Relaxed crystal structures

Ca2Zr3C2O3 (R-3m), relaxed in r2SCAN:
{"group": "R-3m", "cell": {"a": 3.337, "c": 40.903}, "sites": [["Zr", "3a", 0, 0, 0], ["Ca", "6c", 0, 0, 0.2008], ["Zr", "6c", 0, 0, 0.3958], ["O", "6c", 0, 0, 0.099], ["C", "6c", 0, 0, 0.2987], ["O", "3b", 0, 0, 0.5]]}

Mg2Ti3C2O3 (R-3m), relaxed in r2SCAN:
{"group": "R-3m", "cell": {"a": 3.03, "c": 37.056}, "sites": [["Ti", "3a", 0, 0, 0], ["Mg", "6c", 0, 0, 0.1992], ["Ti", "6c", 0, 0, 0.3971], ["O", "6c", 0, 0, 0.1023], ["C", "6c", 0, 0, 0.2984], ["O", "3b", 0, 0, 0.5]]}

Ca5Zr3Nb2C4O6 (R-3m), relaxed in r2SCAN:
{"group": "R-3m", "cell": {"a": 3.299, "c": 81.559}, "sites": [["Zr", "3a", 0, 0, 0], ["C", "6c", 0, 0, 0.35], ["Nb", "6c", 0, 0, 0.3009], ["C", "6c", 0, 0, 0.0478], ["Zr", "6c", 0, 0, 0.3959], ["O", "6c", 0, 0, 0.2525], ["Ca", "6c", 0, 0, 0.0978], ["O", "6c", 0, 0, 0.4483], ["Ca", "6c", 0, 0, 0.2011], ["O", "6c", 0, 0, 0.1494], ["Ca", "3b", 0, 0, 0.5]]}

Mg2Ti3C2O3 (R-3m), relaxed in r2SCAN:
{"group": "R-3m", "cell": {"a": 3.03, "c": 74.101}, "sites": [["O", "3a", 0, 0, 0], ["Ti", "6c", 0, 0, 0.3521], ["C", "6c", 0, 0, 0.3], ["Ti", "6c", 0, 0, 0.0507], ["C", "6c", 0, 0, 0.4015], ["Ti", "6c", 0, 0, 0.2507], ["O", "6c", 0, 0, 0.1019], ["Mg", "6c", 0, 0, 0.4512], ["O", "6c", 0, 0, 0.1992], ["Mg", "6c", 0, 0, 0.1504], ["O", "3b", 0, 0, 0.5]]}

Mg2HfTi2C2O3 (R-3m), relaxed in r2SCAN:
{"group": "R-3m", "cell": {"a": 3.081, "c": 37.739}, "sites": [["Hf", "3a", 0, 0, 0], ["Mg", "6c", 0, 0, 0.1985], ["Ti", "6c", 0, 0, 0.3995], ["O", "6c", 0, 0, 0.1039], ["C", "6c", 0, 0, 0.2951], ["O", "3b", 0, 0, 0.5]]}

LiMgTi2NbC2O3 (R3m), relaxed in r2SCAN:
{"group": "R3m", "cell": {"a": 3.05, "c": 37.289}, "sites": [["Nb", "3a", 0, 0, 0], ["C", "3a", 0, 0, 0.7031], ["Ti", "3a", 0, 0, 0.4015], ["O", "3a", 0, 0, 0.0972], ["Li", "3a", 0, 0, 0.8051], ["O", "3a", 0, 0, 0.5023], ["Mg", "3a", 0, 0, 0.1935], ["O", "3a", 0, 0, 0.9005], ["Ti", "3a", 0, 0, 0.6003], ["C", "3a", 0, 0, 0.2971]]}

LiMgTi2VC2O3 (R3m), relaxed in r2SCAN:
{"group": "R3m", "cell": {"a": 2.988, "c": 36.595}, "sites": [["V", "3a", 0, 0, 0], ["C", "3a", 0, 0, 0.6992], ["Ti", "3a", 0, 0, 0.3988], ["O", "3a", 0, 0, 0.0956], ["Li", "3a", 0, 0, 0.8044], ["O", "3a", 0, 0, 0.502], ["Mg", "3a", 0, 0, 0.1943], ["O", "3a", 0, 0, 0.9021], ["Ti", "3a", 0, 0, 0.6029], ["C", "3a", 0, 0, 0.3009]]}

Mg2Zr3C2O3 (P3m1), relaxed in r2SCAN:
{"group": "P3m1", "cell": {"a": 3.296, "c": 13.543}, "sites": [["Zr", "1a", 0, 0, 0], ["C", "1b", "1/3", "2/3", 0.1043], ["Zr", "1c", "2/3", "1/3", 0.1881], ["O", "1a", 0, 0, 0.3213], ["Mg", "1b", "1/3", "2/3", 0.3791], ["O", "1b", "1/3", "2/3", 0.5215], ["Mg", "1a", 0, 0, 0.5715], ["O", "1a", 0, 0, 0.714], ["Zr", "1b", "1/3", "2/3", 0.8042], ["C", "1c", "2/3", "1/3", 0.8944]]}

CaMgZr3C2O3 (R3m), relaxed in r2SCAN:
{"group": "R3m", "cell": {"a": 3.282, "c": 39.94}, "sites": [["Zr", "3a", 0, 0, 0], ["C", "3a", 0, 0, 0.7022], ["Zr", "3a", 0, 0, 0.3979], ["O", "3a", 0, 0, 0.1025], ["Ca", "3a", 0, 0, 0.8036], ["O", "3a", 0, 0, 0.5057], ["Mg", "3a", 0, 0, 0.2014], ["O", "3a", 0, 0, 0.8969], ["Zr", "3a", 0, 0, 0.6019], ["C", "3a", 0, 0, 0.2973]]}

CaMgHf3C2O3 (R3m), relaxed in r2SCAN:
{"group": "R3m", "cell": {"a": 3.25, "c": 39.6}, "sites": [["Hf", "3a", 0, 0, 0], ["C", "3a", 0, 0, 0.7018], ["Hf", "3a", 0, 0, 0.3969], ["O", "3a", 0, 0, 0.1015], ["Ca", "3a", 0, 0, 0.8031], ["O", "3a", 0, 0, 0.5059], ["Mg", "3a", 0, 0, 0.2018], ["O", "3a", 0, 0, 0.8976], ["Hf", "3a", 0, 0, 0.6029], ["C", "3a", 0, 0, 0.2977]]}

Mg2Ti3C2O3 (R-3m), relaxed in r2SCAN:
{"group": "R-3m", "cell": {"a": 3.012, "c": 37.831}, "sites": [["Ti", "3a", 0, 0, 0], ["C", "6c", 0, 0, 0.3677], ["Ti", "6c", 0, 0, 0.2706], ["O", "6c", 0, 0, 0.102], ["Mg", "6c", 0, 0, 0.1985], ["O", "3b", 0, 0, 0.5]]}

LiMgTi2TaC2O3 (R3m), relaxed in r2SCAN:
{"group": "R3m", "cell": {"a": 3.05, "c": 37.203}, "sites": [["Ta", "3a", 0, 0, 0], ["C", "3a", 0, 0, 0.7027], ["Ti", "3a", 0, 0, 0.4013], ["O", "3a", 0, 0, 0.097], ["Li", "3a", 0, 0, 0.8051], ["O", "3a", 0, 0, 0.5022], ["Mg", "3a", 0, 0, 0.1936], ["O", "3a", 0, 0, 0.9006], ["Ti", "3a", 0, 0, 0.6005], ["C", "3a", 0, 0, 0.2976]]}

LiMgTi2TaC2O3 (P3m1), relaxed in r2SCAN:
{"group": "P3m1", "cell": {"a": 3.054, "c": 12.642}, "sites": [["Ta", "1a", 0, 0, 0], ["C", "1b", "1/3", "2/3", 0.1058], ["Ti", "1c", "2/3", "1/3", 0.2012], ["O", "1a", 0, 0, 0.2828], ["Li", "1a", 0, 0, 0.4338], ["O", "1b", "1/3", "2/3", 0.5157], ["Mg", "1c", "2/3", "1/3", 0.5926], ["O", "1a", 0, 0, 0.706], ["Ti", "1b", "1/3", "2/3", 0.8063], ["C", "1c", "2/3", "1/3", 0.8951]]}

LiMgTi2TaC2O3 (P21/m), relaxed in r2SCAN:
{"group": "P2_1/m", "cell": {"a": 5.268, "b": 3.05, "c": 12.55, "beta": 97.55}, "sites": [["Ta", "2e", 0.249, 0.25, -0.0001], ["C", "2e", 0.9518, 0.25, 0.1078], ["Ti", "2e", 0.6481, 0.25, 0.1993], ["O", "2e", 0.3526, 0.25, 0.2958], ["Li", "2e", 0.0562, 0.25, 0.4275], ["O", "2e", 0.7367, 0.25, 0.4962], ["Mg", "2e", 0.4424, 0.25, 0.5877], ["O", "2e", 0.168, 0.25, 0.7084], ["Ti", "2e", 0.856, 0.25, 0.7983], ["C", "2e", 0.5515, 0.25, 0.8931]]}

LiMgTi2TaC2O3 (P63mc), relaxed in r2SCAN:
{"group": "P6_3mc", "cell": {"a": 3.055, "c": 25.265}, "sites": [["Ta", "2a", 0, 0, 0], ["C", "2b", "1/3", "2/3", 0.0529], ["Ti", "2b", "1/3", "2/3", 0.6007], ["O", "2a", 0, 0, 0.1414], ["Li", "2a", 0, 0, 0.2168], ["O", "2b", "1/3", "2/3", 0.7576], ["Mg", "2b", "1/3", "2/3", 0.2961], ["O", "2a", 0, 0, 0.3529], ["Ti", "2b", "1/3", "2/3", 0.9031], ["C", "2b", "1/3", "2/3", 0.4475]]}
